Relaxed structures from a DFT study of gaseous SI; name: sulfur monoiodide

They can include metastable forms and fragments. An ion may have rearranged or come apart. Learned potentials proposed many of the starting structures.

The neutral form of SI (1 I and 1 S atoms, doublet), relaxed in ωB97X-D3(BJ):
2
pbc="F F F"
S 0.346 0.235 -1.064
I -0.346 -0.235 1.064

The cation of SI (1 I and 1 S atoms, charge +1, triplet), relaxed in ωB97X-D3(BJ):
2
pbc="F F F"
S 0.324 0.191 -1.029
I -0.324 -0.191 1.029

The anion of SI (1 I and 1 S atoms, charge -1, singlet), relaxed in ωB97X-D3(BJ):
2
pbc="F F F"
S 0.377 0.227 -1.106
I -0.377 -0.227 1.106
